Relaxed structures from a DFT study of the 180° domain wall on (010) in polar orthorhombic (Pca21) Hf0.821Ce0.179O2

They can include metastable forms and reference structures, such as a clean host or a free molecule. Learned potentials proposed many of the starting structures, and made any amorphous part.

The alloy with the wall at one place (Ce10Hf46O112), relaxed in r2SCAN+rVV10:
168
Lattice="5.1342 5.2847 -0.001 -5.1342 5.2847 0.0007 -0.0058 -0.001 35.6213" pbc="T T T"
O 1.236 1.276 0.195
O -1.313 1.384 0.204
O 1.266 6.534 0.23
O -1.312 6.703 0.272
Hf -0.032 2.838 1.118
Hf -2.584 5.085 1.098
Hf 2.612 5.113 1.12
Hf 0.055 8.136 1.113
O -0.795 4.559 2.036
O -3.228 3.328 2.107
O 1.697 3.523 2.159
O -0.716 9.812 2.186
O -3.249 5.943 2.816
O -0.477 7.223 2.831
O -0.554 1.981 2.894
O 2.177 6.018 2.883
Ce 0.193 5.358 3.809
Ce -2.413 7.793 3.819
Hf 0.091 0.194 3.873
Hf 2.686 7.789 3.865
O -3.718 4.069 4.823
O -1.191 3.799 4.907
O -1.084 9.23 4.932
O 1.448 4.037 5.065
O -1.153 1.248 5.254
O -1.167 6.55 5.342
O -3.784 6.632 5.306
O 1.465 6.752 5.28
Hf -2.491 5.121 6.237
Hf 0.131 2.78 6.269
Hf 2.792 5.137 6.282
Hf 0.17 8.125 6.262
O -0.724 4.507 7.189
O -3.194 3.4 7.29
O -0.548 9.908 7.272
O 1.873 3.478 7.419
O -3.126 6.046 7.95
O 2.162 6.115 7.898
O -0.606 7.294 7.933
O -0.518 1.974 8.014
Hf -2.338 2.522 8.95
Ce 0.249 5.361 8.862
Hf -4.941 5.474 9
Hf -2.399 7.764 9.002
O -1.115 9.236 9.929
O -3.607 4.119 9.955
O -1.118 3.795 10.074
O 1.513 4.003 10.061
O 1.605 6.681 10.298
O -1.046 1.21 10.4
O -1.151 6.511 10.354
O -3.669 6.709 10.362
Hf 0.174 2.787 11.388
Hf -2.335 5.124 11.36
Hf 2.772 5.133 11.363
Ce 0.245 8.053 11.405
O 1.971 3.386 12.332
O -2.963 3.393 12.403
O -0.511 4.605 12.393
O -0.686 9.835 12.533
O -3.201 5.94 13.031
O -0.505 1.938 13.103
O 2.004 6.029 13.051
O -0.497 7.131 13.197
Hf -2.349 2.487 14.101
Hf 0.204 5.42 14.135
Hf -4.92 5.458 14.133
Ce -2.382 7.799 14.1
O -1.102 3.881 15.12
O -3.623 4.045 15.09
O 1.404 4.06 15.172
O -0.98 9.191 15.207
O -1.051 1.312 15.424
O 1.463 6.749 15.415
O -1.049 6.455 15.601
O -3.702 6.596 15.62
Hf 0.167 2.818 16.499
Hf -2.387 5.084 16.5
Hf 0.246 8.061 16.507
Ce 2.836 5.195 16.617
O -3.01 3.244 17.446
O 1.984 3.26 17.539
O -0.521 4.54 17.527
O -0.325 9.79 17.558
O -0.631 1.828 18.157
O -0.553 7.216 18.236
O -3.056 5.92 18.279
O 1.927 5.99 18.381
Hf 0.084 5.474 19.217
Hf -2.426 7.713 19.211
Hf 2.702 7.746 19.237
Hf -4.95 5.462 19.252
O -3.739 3.884 20.103
O -1.191 9.302 20.146
O 1.375 3.894 20.159
O -1.186 4.007 20.152
O -1.156 1.264 20.604
O -1.165 6.546 20.61
O -3.721 6.675 20.591
O 1.395 6.683 20.652
Hf 0.086 2.845 21.512
Hf -2.45 5.089 21.518
Hf 2.609 5.097 21.487
Hf 0.074 8.106 21.498
O -4.298 4.582 22.371
O -1.791 3.348 22.517
O 0.717 4.632 22.478
O -1.747 8.707 22.571
O 0.785 2.025 23.215
O -1.862 5.998 23.246
O 3.118 6.028 23.22
O 0.664 7.302 23.277
Ce -0.019 0.122 24.159
Hf 0.016 5.49 24.199
Hf 2.561 7.768 24.202
Hf -2.534 7.758 24.255
O 1.286 3.919 25.191
O -1.253 4.073 25.173
O 1.347 9.102 25.228
O 3.805 3.982 25.288
O -1.328 1.437 25.621
O 1.275 6.506 25.602
O -1.244 6.704 25.596
O -3.783 6.595 25.653
Hf -0.036 2.849 26.527
Hf -2.513 5.097 26.562
Hf 2.512 5.126 26.567
Hf 0.06 8.077 26.589
O -4.237 4.501 27.532
O -1.804 3.366 27.589
O 0.831 4.471 27.679
O -1.57 8.884 27.695
O 0.576 1.871 28.174
O -1.791 5.993 28.223
O 3.033 6.079 28.284
O 0.65 7.217 28.321
Ce 2.424 2.558 29.232
Ce 4.937 5.34 29.207
Hf -0.05 5.472 29.346
Hf 2.49 7.799 29.331
O -1.348 4.009 30.244
O 1.134 3.964 30.413
O 1.166 9.043 30.389
O 3.71 4.069 30.523
O 1.113 1.341 30.703
O 1.189 6.504 30.734
O -1.3 6.681 30.688
O 3.677 6.728 30.758
Hf -0.116 2.818 31.705
Hf 2.422 5.135 31.779
Ce -2.707 5.175 31.792
Hf -0.128 8.053 31.755
O -1.916 3.265 32.746
O 3.109 3.27 32.742
O 0.565 4.579 32.754
O 0.459 9.8 32.758
O 0.678 1.871 33.395
O 3.177 5.947 33.499
O 0.659 7.204 33.465
O -1.875 5.986 33.607
Hf -0.073 0.201 34.441
Hf 2.513 7.724 34.439
Hf -0.034 5.465 34.479
Hf -2.626 7.758 34.48
O -1.304 3.891 35.337
O -3.868 4.025 35.354
O 1.272 4.006 35.378
O -1.294 9.209 35.405

The alloy with the wall at one place (Ce10Hf46O112), relaxed in r2SCAN+rVV10:
168
Lattice="5.1342 5.2847 0.0005 -5.1342 5.2847 0.0003 0.0007 0.0027 35.6231" pbc="T T T"
O 1.197 6.566 0.228
O -1.362 6.674 0.242
O 1.211 1.245 0.272
O -1.36 1.404 0.285
Hf -0.024 2.847 1.149
Hf 2.501 5.097 1.126
Hf -0.05 8.107 1.141
Hf -2.572 5.095 1.157
O 4.337 4.581 2.028
O 1.847 3.345 2.139
O -0.676 4.639 2.104
O 1.778 8.723 2.234
O -0.733 2.036 2.863
O -3.062 6.039 2.877
O 1.899 6.005 2.865
O -0.62 7.306 2.917
Ce 0.075 0.13 3.792
Hf 0.019 5.482 3.837
Hf 2.58 7.739 3.868
Hf -2.524 7.793 3.871
O -1.254 3.899 4.797
O 1.295 4.076 4.782
O -3.762 3.978 4.946
O -1.293 9.121 4.921
O -1.235 6.514 5.234
O 1.306 6.669 5.239
O 1.347 1.468 5.251
O 3.829 6.565 5.295
Hf -0.017 2.84 6.178
Hf -2.458 5.092 6.214
Hf 2.552 5.113 6.195
Hf 0.08 8.07 6.218
O 1.665 3.482 7.196
O -0.728 4.567 7.231
O -3.326 3.432 7.345
O 4.196 4.343 7.309
O -3.134 6.077 7.824
O -0.71 1.95 7.877
O -0.437 7.113 7.893
O 1.998 5.982 7.977
Ce -2.349 7.901 8.839
Ce -4.98 5.409 8.904
Hf 0.178 5.402 8.939
Hf 2.671 7.744 9.004
O -1.076 3.835 9.921
O -3.682 3.935 10.008
O 1.414 4.14 10.079
O -1.129 9.171 10.151
O -1.013 6.53 10.283
O -1.186 1.298 10.441
O -3.723 6.733 10.356
O 1.448 6.675 10.387
Hf 0.17 2.798 11.355
Hf 2.722 5.129 11.411
Ce -2.349 5.182 11.448
Hf 0.175 8.068 11.393
O 2.059 3.282 12.361
O -0.419 4.51 12.407
O 1.954 8.551 12.433
O -0.51 9.873 12.392
O -0.66 7.132 13.032
O -0.594 1.94 13.11
O 1.996 5.953 13.135
O -3.199 5.985 13.269
Hf 0.076 0.202 14.086
Hf 0.125 5.466 14.116
Hf 2.679 7.718 14.097
Hf -2.47 7.767 14.116
O -3.777 3.899 15.033
O 1.349 3.922 15.016
O -1.219 4.014 15.035
O -1.206 9.303 14.979
O -1.199 1.259 15.488
O -1.179 6.543 15.471
O 1.379 6.655 15.465
O 1.367 1.425 15.55
Hf 0.009 2.826 16.388
Hf -2.561 5.098 16.362
Hf 2.654 5.091 16.386
Hf 0.089 8.139 16.384
O -1.693 8.681 17.312
O 0.929 4.413 17.421
O -4.403 4.615 17.389
O -1.802 3.411 17.453
O -1.994 6.009 18.075
O 0.74 7.274 18.093
O 0.44 1.917 18.156
O 3.171 5.947 18.172
Hf -0.077 0.153 19.12
Ce 2.432 2.568 19.054
Ce -0.081 5.421 19.113
Hf 2.531 7.75 19.154
O 1.199 9.16 20.102
O -1.426 3.978 20.23
O 3.818 4.132 20.202
O 1.189 3.871 20.275
O 1.144 1.201 20.546
O -1.348 1.425 20.52
O 1.279 6.594 20.581
O -1.355 6.663 20.625
Hf -2.72 5.118 21.504
Hf 2.547 5.151 21.545
Hf -0.08 8.132 21.518
Hf -0.114 2.777 21.556
O 0.79 4.514 22.508
O 0.618 9.892 22.514
O 3.253 3.39 22.561
O -1.806 3.495 22.678
O -2.16 6.092 23.177
O 3.23 6.074 23.206
O 0.693 7.283 23.185
O 0.556 1.986 23.294
Ce -0.225 5.37 24.127
Hf 2.392 2.535 24.219
Hf -0.104 0.183 24.259
Hf 2.46 7.755 24.264
O 3.676 4.13 25.184
O 1.194 9.24 25.164
O 1.166 3.803 25.365
O -1.457 3.979 25.37
O 1.213 6.501 25.594
O -1.545 6.681 25.552
O 3.718 6.692 25.645
O 1.099 1.221 25.685
Hf -2.73 5.113 26.626
Hf 2.415 5.144 26.621
Hf -0.162 2.79 26.654
Ce -0.136 8.044 26.662
O 3.127 3.441 27.587
O -2.006 3.345 27.68
O 0.621 4.535 27.724
O -4.444 4.619 27.746
O -1.825 6.014 28.236
O 0.447 1.888 28.37
O 3.125 5.96 28.384
O 0.642 7.182 28.458
Ce 2.373 2.504 29.353
Hf -0.151 5.435 29.394
Hf 4.956 5.444 29.397
Hf 2.445 7.778 29.37
O 3.78 4.043 30.408
O -1.465 4.066 30.376
O 1.161 9.152 30.411
O 1.021 3.896 30.458
O -1.405 1.477 30.703
O 1.095 6.576 30.74
O 1.087 1.173 30.826
O -1.407 6.603 30.857
Hf -0.125 8.094 31.745
Hf -0.201 2.789 31.796
Hf -2.715 5.087 31.765
Ce 2.366 5.189 31.873
O -2.062 3.27 32.734
O 0.377 4.517 32.816
O -1.964 8.53 32.779
O 0.553 9.832 32.795
O 0.672 7.135 33.431
O 0.6 1.932 33.505
O -2.026 5.924 33.55
O 3.252 6.004 33.637
Hf -0.049 0.179 34.503
Hf -0.131 5.486 34.49
Hf -2.667 7.719 34.473
Hf 2.482 7.754 34.509
O -1.342 3.902 35.421
O 1.223 4.034 35.386
O -1.339 9.172 35.372
O 1.241 9.285 35.442

The alloy with the wall at one place (Ce10Hf46O112), relaxed in r2SCAN+rVV10:
168
Lattice="5.1342 5.2847 0 -5.1342 5.2847 0 0.0013 0.0053 35.6231" pbc="T T T"
O 1.165 6.565 0.226
O -1.394 6.672 0.239
O 1.179 1.243 0.269
O 3.743 6.687 0.283
Hf -0.057 2.844 1.147
Hf 2.467 5.095 1.123
Hf -0.083 8.106 1.138
Hf -2.605 5.093 1.154
O 4.305 4.582 2.021
O 1.816 3.341 2.132
O -0.709 4.638 2.098
O 1.742 8.721 2.23
O -0.769 2.036 2.861
O -3.096 6.035 2.876
O 1.86 6.003 2.862
O -0.658 7.308 2.915
Ce 0.035 0.125 3.791
Hf -0.026 5.484 3.831
Hf 2.539 7.736 3.863
Hf -2.567 7.79 3.869
O -1.301 3.903 4.783
O 1.248 4.072 4.762
O -3.806 3.97 4.947
O -1.336 9.122 4.911
O 1.302 1.454 5.249
O -1.278 6.522 5.236
O 1.261 6.666 5.238
O 3.784 6.566 5.292
Hf -0.06 2.844 6.162
Hf -2.495 5.091 6.213
Hf 2.499 5.111 6.185
Hf 0.035 8.068 6.214
O 1.665 3.434 7.136
O -0.729 4.586 7.193
O 4.163 4.356 7.287
O 1.771 8.716 7.342
O -3.15 6.059 7.842
O -0.761 1.975 7.874
O -0.479 7.133 7.916
O 1.946 5.95 7.983
Ce -2.407 7.928 8.834
Ce 0.087 0.151 8.873
Hf 0.074 5.414 8.963
Hf 2.594 7.719 9.004
O -1.217 3.965 9.875
O 1.305 4.008 10.013
O 1.326 9.072 10.044
O 3.919 4.077 10.136
O 1.304 1.461 10.312
O -1.128 6.576 10.323
O -1.275 1.349 10.434
O 1.346 6.61 10.383
Hf 0.05 2.84 11.323
Hf 2.596 5.142 11.388
Ce -2.563 5.186 11.429
Hf 0.03 8.049 11.388
O -1.875 8.557 12.349
O -1.73 3.29 12.425
O 0.739 4.574 12.384
O 0.628 9.778 12.419
O 0.835 1.856 13
O 3.317 5.956 13.115
O 0.806 7.192 13.085
O -1.717 6.003 13.209
Hf 0.032 0.196 14.066
Hf 0.092 5.451 14.104
Hf 2.616 7.724 14.063
Hf -2.505 7.766 14.092
O -3.767 3.879 15.023
O 1.349 3.874 15.036
O 3.926 4.046 14.998
O -1.207 4.047 15.079
O -1.233 1.412 15.445
O -3.806 6.536 15.437
O 1.357 6.495 15.457
O -1.21 6.709 15.493
Hf 0.017 2.821 16.39
Hf -2.547 5.103 16.372
Hf 2.666 5.102 16.396
Hf 0.098 8.124 16.382
O -4.324 4.585 17.413
O -1.606 8.738 17.378
O -1.717 3.442 17.503
O 1.009 4.369 17.468
O -1.937 6.047 18.043
O 0.518 1.864 18.101
O 3.231 5.988 18.142
O 0.797 7.242 18.062
Hf -0.061 0.137 19.108
Ce 2.443 2.584 19.051
Ce -0.075 5.411 19.108
Hf 2.542 7.758 19.155
O 1.197 9.147 20.108
O -1.427 3.99 20.244
O 3.817 4.147 20.211
O 1.184 3.862 20.284
O 1.145 1.192 20.532
O -1.342 1.435 20.512
O 1.284 6.584 20.572
O -1.352 6.67 20.617
Hf -2.723 5.123 21.507
Hf 2.546 5.155 21.549
Hf -0.083 8.13 21.521
Hf -0.117 2.776 21.562
O 0.798 4.509 22.52
O 0.621 9.892 22.518
O 3.258 3.392 22.566
O -1.802 3.499 22.688
O -2.155 6.098 23.173
O 3.235 6.08 23.202
O 0.698 7.278 23.18
O 0.559 1.98 23.293
Ce -0.231 5.367 24.129
Hf 2.388 2.538 24.219
Hf -0.11 0.181 24.26
Hf 2.455 7.756 24.266
O 3.667 4.131 25.186
O 1.185 9.237 25.165
O 1.157 3.8 25.367
O -1.466 3.98 25.373
O 1.204 6.5 25.594
O -1.554 6.68 25.552
O 3.709 6.692 25.645
O 1.09 1.219 25.686
Hf -2.741 5.111 26.627
Hf 2.403 5.143 26.622
Hf -0.174 2.788 26.656
Ce -0.147 8.043 26.663
O 3.115 3.44 27.589
O -2.019 3.342 27.681
O 0.608 4.533 27.726
O -4.457 4.617 27.747
O -1.84 6.013 28.237
O 0.43 1.885 28.371
O 3.11 5.959 28.384
O 0.627 7.178 28.457
Ce 2.354 2.503 29.353
Hf -0.169 5.433 29.394
Hf 4.938 5.442 29.397
Hf 2.427 7.777 29.37
O 3.759 4.041 30.407
O -1.486 4.064 30.375
O 1.14 9.15 30.41
O 1 3.893 30.457
O -1.425 1.474 30.703
O 1.074 6.575 30.741
O 1.067 1.172 30.826
O -1.427 6.6 30.856
Hf -0.148 8.092 31.744
Hf -0.225 2.788 31.795
Hf -2.738 5.085 31.763
Ce 2.343 5.186 31.872
O -2.088 3.267 32.732
O 3.143 3.241 32.777
O 0.35 4.517 32.814
O 0.526 9.832 32.793
O 0.642 7.134 33.431
O 0.571 1.93 33.504
O -2.055 5.923 33.548
O 3.222 6.002 33.636
Hf -0.079 0.177 34.502
Hf -0.161 5.484 34.488
Hf -2.697 7.717 34.471
Hf 2.451 7.752 34.506
O -1.373 3.903 35.418
O 3.764 3.888 35.368
O 1.192 4.035 35.383
O 1.21 9.286 35.439

The alloy with the wall at one place (Ce10Hf46O112), relaxed in r2SCAN+rVV10:
168
Lattice="5.1342 5.2847 0 -5.1342 5.2847 0 0.0013 0.0053 35.6231" pbc="T T T"
O 1.244 6.568 0.224
O -1.315 6.673 0.238
O -1.313 1.405 0.282
O -3.876 6.532 0.267
Hf 0.018 2.847 1.146
Hf 2.543 5.099 1.122
Hf -0.006 8.107 1.138
Hf -2.529 5.097 1.154
O 4.379 4.584 2.02
O 1.886 3.347 2.134
O -0.638 4.64 2.1
O -3.318 3.438 2.227
O -0.702 2.041 2.86
O -3.031 6.038 2.874
O 1.931 6.003 2.861
O -0.588 7.311 2.914
Ce 0.097 0.133 3.788
Hf 0.042 5.484 3.833
Hf 2.603 7.74 3.862
Hf -2.501 7.793 3.867
O -1.237 3.902 4.791
O 1.312 4.077 4.776
O -3.744 3.979 4.941
O -1.276 9.124 4.915
O 1.362 1.472 5.244
O -1.22 6.514 5.228
O 1.321 6.674 5.233
O 3.844 6.564 5.288
Hf -0.009 2.84 6.173
Hf -2.449 5.097 6.209
Hf 2.561 5.116 6.19
Hf 0.09 8.072 6.213
O 1.67 3.486 7.187
O -0.725 4.566 7.226
O -3.328 3.439 7.344
O 4.196 4.343 7.304
O -3.14 6.08 7.814
O -0.717 1.952 7.868
O -0.442 7.116 7.883
O 1.991 5.984 7.967
Ce -2.357 7.904 8.831
Ce -4.989 5.412 8.897
Hf 0.169 5.404 8.931
Hf 2.66 7.746 8.999
O -1.091 3.831 9.916
O -3.699 3.941 10.014
O 1.399 4.144 10.071
O -1.143 9.172 10.158
O 1.395 1.457 10.342
O -1.03 6.527 10.266
O -1.203 1.286 10.425
O 1.428 6.686 10.379
Hf 0.142 2.791 11.35
Hf 2.69 5.133 11.412
Ce -2.368 5.192 11.442
Hf 0.143 8.061 11.393
O 1.991 3.306 12.372
O -0.469 4.495 12.408
O -0.611 9.831 12.444
O 1.877 8.583 12.464
O -0.74 7.107 12.998
O -0.672 1.916 13.069
O 1.923 5.969 13.108
O -3.292 6.025 13.204
Hf 0.047 0.193 14.086
Hf 0.09 5.455 14.109
Hf 2.657 7.724 14.081
Hf -2.506 7.768 14.102
O -1.24 3.884 14.99
O 1.343 4.042 15.045
O -3.813 4.06 15.059
O -1.23 9.162 15.084
O -1.215 6.528 15.44
O 1.349 1.45 15.514
O 3.923 6.524 15.478
O 1.358 6.678 15.459
Hf 0.017 2.831 16.398
Hf -2.54 5.106 16.386
Hf 2.664 5.109 16.408
Hf 0.118 8.127 16.399
O -0.779 4.55 17.328
O -3.209 3.335 17.402
O 1.704 3.538 17.459
O -0.71 9.8 17.485
O -3.252 5.923 18.111
O 2.162 6.039 18.146
O -0.511 7.192 18.071
O -0.556 1.995 18.184
Ce 0.197 5.337 19.087
Ce -2.418 7.78 19.101
Hf 0.06 0.218 19.16
Hf 2.663 7.79 19.163
O -3.8 3.915 20.099
O -1.264 3.946 20.208
O 3.978 4.112 20.214
O 1.389 3.849 20.269
O -1.198 1.309 20.545
O -3.822 6.584 20.602
O -1.177 6.56 20.649
O 1.442 6.706 20.575
Hf 0.038 2.771 21.544
Hf -2.568 5.109 21.498
Hf 0.072 8.135 21.522
Hf 2.693 5.129 21.559
O 0.875 4.541 22.461
O -4.404 4.616 22.507
O -1.775 8.656 22.556
O -1.707 3.477 22.656
O -2.064 6.074 23.198
O 3.328 6.055 23.232
O 0.8 7.286 23.203
O 0.651 2.006 23.316
Ce -0.107 5.368 24.126
Hf -2.627 7.808 24.23
Hf 0.013 0.184 24.261
Hf 2.578 7.753 24.265
O -3.827 3.958 25.163
O 3.792 4.122 25.182
O 1.279 3.807 25.36
O -1.345 3.973 25.363
O 1.325 6.502 25.598
O -1.427 6.67 25.558
O -1.302 1.401 25.653
O -3.919 6.51 25.69
Hf -2.621 5.107 26.625
Hf 2.524 5.142 26.619
Hf -0.055 2.791 26.652
Ce -0.027 8.046 26.66
O 3.227 3.436 27.584
O -1.909 3.34 27.675
O 0.718 4.535 27.722
O -4.344 4.621 27.744
O -1.737 6.011 28.24
O 0.534 1.886 28.371
O 3.214 5.958 28.385
O 0.731 7.18 28.458
Ce -2.676 7.789 29.349
Hf -0.091 0.157 29.395
Hf -0.065 5.434 29.392
Hf 2.532 7.778 29.368
O 3.86 4.042 30.404
O -1.385 4.065 30.373
O 1.24 9.151 30.408
O 1.1 3.895 30.454
O -1.324 1.475 30.702
O 1.175 6.577 30.74
O -3.967 6.459 30.824
O -1.327 6.601 30.855
Hf -0.051 8.094 31.742
Hf -0.128 2.792 31.792
Hf -2.641 5.087 31.76
Ce 2.44 5.186 31.869
O -1.997 3.267 32.729
O 0.441 4.522 32.811
O -1.901 8.526 32.774
O 0.616 9.836 32.79
O 0.727 7.138 33.431
O 0.656 1.932 33.502
O -1.97 5.925 33.547
O 3.305 6.002 33.638
Hf 0.005 0.178 34.499
Hf -0.078 5.486 34.485
Hf -2.614 7.72 34.469
Hf 2.534 7.756 34.504
O -1.293 3.907 35.416
O -3.844 4.003 35.438
O 1.272 4.037 35.383
O -1.29 9.175 35.367

The alloy with the wall at one place (Ce10Hf46O112), relaxed in r2SCAN+rVV10:
168
Lattice="5.1342 5.2847 0 -5.1342 5.2847 0 0.0013 0.0053 35.6231" pbc="T T T"
O 1.287 6.568 0.228
O -1.272 6.671 0.241
O -1.27 1.404 0.286
O -3.833 6.532 0.27
Hf 2.583 5.099 1.127
Hf 0.035 8.105 1.143
Hf 0.058 2.846 1.151
Hf -2.489 5.096 1.159
O 4.418 4.584 2.021
O 1.925 3.346 2.135
O -0.601 4.639 2.103
O -3.28 3.436 2.228
O -0.669 2.043 2.864
O -2.998 6.035 2.878
O 1.964 6 2.866
O -0.555 7.312 2.918
Ce 0.125 0.134 3.793
Hf 0.069 5.485 3.838
Hf 2.631 7.738 3.866
Hf -2.474 7.792 3.872
O -1.214 3.903 4.794
O 1.336 4.075 4.776
O -3.721 3.976 4.942
O -1.251 9.125 4.916
O 1.386 1.47 5.248
O -1.197 6.514 5.232
O 1.344 6.673 5.236
O 3.868 6.564 5.291
Hf 0.011 2.839 6.176
Hf -2.429 5.097 6.212
Hf 2.581 5.116 6.192
Hf 0.11 8.07 6.216
O 1.693 3.481 7.182
O -0.703 4.567 7.226
O -3.307 3.435 7.343
O 4.217 4.344 7.303
O -3.124 6.074 7.819
O -0.702 1.956 7.872
O -0.427 7.12 7.888
O 2.006 5.978 7.971
Ce -2.349 7.902 8.834
Ce -4.983 5.413 8.9
Hf 0.176 5.405 8.936
Hf 2.666 7.745 9.002
O -1.09 3.832 9.917
O -3.697 3.938 10.015
O 1.4 4.142 10.072
O -1.141 9.173 10.16
O 1.397 1.458 10.343
O -1.029 6.526 10.267
O -1.202 1.285 10.427
O 1.429 6.686 10.381
Hf 0.139 2.788 11.351
Hf 2.686 5.133 11.415
Ce -2.371 5.193 11.444
Hf 0.139 8.059 11.396
O 1.978 3.309 12.375
O -0.481 4.489 12.412
O -0.625 9.825 12.45
O 1.865 8.587 12.468
O -0.754 7.103 12.994
O -0.688 1.913 13.067
O 1.908 5.969 13.106
O -3.31 6.026 13.199
Hf 0.032 0.194 14.088
Hf 0.076 5.451 14.11
Hf 2.643 7.722 14.083
Hf -2.521 7.767 14.102
O -1.257 3.878 14.996
O 1.328 4.045 15.055
O -3.831 4.065 15.066
O -1.248 9.156 15.092
O -1.236 6.516 15.43
O 1.329 1.459 15.506
O 3.901 6.514 15.475
O 1.337 6.686 15.457
Hf -0.009 2.825 16.409
Hf -2.564 5.112 16.39
Hf 2.638 5.111 16.416
Hf 0.09 8.123 16.399
O -0.836 4.521 17.352
O 1.863 8.638 17.428
O 1.646 3.562 17.489
O -0.766 9.779 17.515
O -0.576 7.166 18.038
O -3.298 5.958 18.088
O 2.118 6.052 18.133
O -0.597 1.961 18.163
Ce 0.169 5.35 19.088
Ce -2.44 7.799 19.106
Hf 0.061 0.191 19.162
Hf 2.659 7.797 19.152
O -3.75 4.076 20.111
O -1.219 3.798 20.194
O -1.118 9.225 20.228
O 1.416 4.039 20.36
O -1.189 1.246 20.541
O -3.818 6.639 20.598
O -1.199 6.554 20.618
O 1.431 6.754 20.557
Hf -2.532 5.125 21.518
Hf 0.089 2.781 21.562
Hf 2.751 5.14 21.573
Hf 0.136 8.123 21.558
O -0.74 4.544 22.444
O -3.202 3.387 22.547
O -0.574 9.923 22.544
O 1.825 3.485 22.713
O -3.196 6.033 23.247
O 2.104 6.111 23.202
O -0.656 7.314 23.234
O -0.576 2.005 23.325
Ce 0.178 5.341 24.15
Hf 0.088 0.197 24.295
Hf -2.498 7.723 24.288
Hf 2.691 7.801 24.259
O -3.748 3.984 25.173
O 3.87 4.077 25.167
O -1.23 3.924 25.319
O 1.399 3.82 25.399
O -1.28 6.489 25.599
O 1.475 6.633 25.613
O -1.172 1.262 25.699
O -3.782 6.634 25.699
Hf -2.512 5.08 26.614
Hf 2.625 5.139 26.637
Hf 0.033 2.79 26.659
Ce 0.042 8.047 26.662
O 3.286 3.425 27.582
O -1.857 3.322 27.651
O -4.297 4.649 27.723
O 0.758 4.559 27.708
O -1.707 5.989 28.282
O 0.57 1.907 28.401
O 3.256 5.945 28.419
O 0.776 7.196 28.472
Hf -0.024 0.155 29.4
Hf -0.006 5.435 29.4
Ce -2.611 7.777 29.364
Hf 2.595 7.775 29.375
O -1.323 4.056 30.372
O 1.302 9.156 30.406
O -1.211 9.32 30.406
O 1.163 3.897 30.453
O -1.263 1.47 30.714
O 1.239 6.584 30.744
O -3.903 6.46 30.834
O -1.262 6.593 30.871
Hf 0.009 8.096 31.747
Hf -0.069 2.792 31.794
Hf -2.581 5.082 31.766
Ce 2.501 5.183 31.87
O -1.944 3.264 32.732
O 0.492 4.526 32.81
O -1.849 8.522 32.776
O 0.669 9.837 32.792
O 0.774 7.139 33.437
O 0.702 1.932 33.507
O -1.923 5.923 33.553
O 3.35 5.999 33.645
Hf 0.051 0.177 34.504
Hf -0.031 5.484 34.488
Hf -2.568 7.719 34.473
Hf 2.58 7.755 34.508
O -1.25 3.907 35.419
O -3.801 4.002 35.44
O 1.315 4.036 35.386
O -1.246 9.174 35.37
